Computed properties of CaMg3SnN4 (Cm)

CaMg3SnN4 was built from SrMg3SnN4 (Cm; itself a constructed crystal) by replacing Sr by Ca.

r2SCAN: meta-GGA DFT (our DFT code), gave the structure
HSE06: hybrid DFT (our DFT code), at the r2SCAN geometry
PBEsol: plane-wave DFT (our DFT code), relaxed for itself

Computing times, on virtual CPUs of a shared AMD EPYC server
Method | k-points | One run
r2SCAN (our DFT code) | 7×7×7 | 1.7 min on 1 CPU
PBEsol (our DFT code) | 7×7×7 | 67 s on 1 CPU
TASK (GPAW) | 7×7×7 | not given
HSE06 (our DFT code) | 4×4×4 | 65 s on 1 CPU
DD-r2SCANH (our DFT code) | 4×4×4 | 52 s on 2 CPUs
One run is the wall time to compute the 9-atom cell from scratch, at fixed geometry with those k-points, plus any analysis of its bands, orbitals and charges, which differs between methods. One run of DD-r2SCANH (our DFT code) leaves out the run for its permittivity.

The crystal is monoclinic (Cm). Its primitive cell in JSON:
{"lattice_angstrom": [[-3.4122, 0.0, 0.0], [1.7061, 5.7331, -0.0946], [1.7061, 0.1631, -6.3358]], "species": ["N", "N", "N", "N", "Mg", "Mg", "Mg", "Ca", "Sn"], "fractional": [[0.204, 0.7774, 0.6306], [0.4039, 0.6598, 0.1481], [0.5846, 0.2847, 0.8845], [0.7864, 0.1674, 0.4055], [0.1677, 0.4951, 0.8404], [0.3798, 0.1794, 0.5803], [0.8056, 0.4274, 0.1838], [0.9836, 0.9801, 0.9872], [0.6227, 0.8085, 0.437]]}

At 0 K, r2SCAN finds no imaginary vibration at the zone centre.

Band gap (eV): r2SCAN gives 1.34, HSE06 gives 1.99, PBEsol gives 0.87
Formation energy (eV/atom): r2SCAN gives −0.732, PBEsol gives −0.648
Volume per atom (Å³): r2SCAN gives 13.77, PBEsol gives 13.74
Mean static permittivity: r2SCAN gives 25.9
Bulk modulus (GPa): PBEsol gives 104
Harmonic-mean electron mass (m_e): r2SCAN gives 0.206, PBEsol gives 0.163

In r2SCAN the gap is nearly direct; the valence edge is mainly N p. The machine-learned potential PET-OMat-S has no result, as its relaxation didn't settle in 90 steps.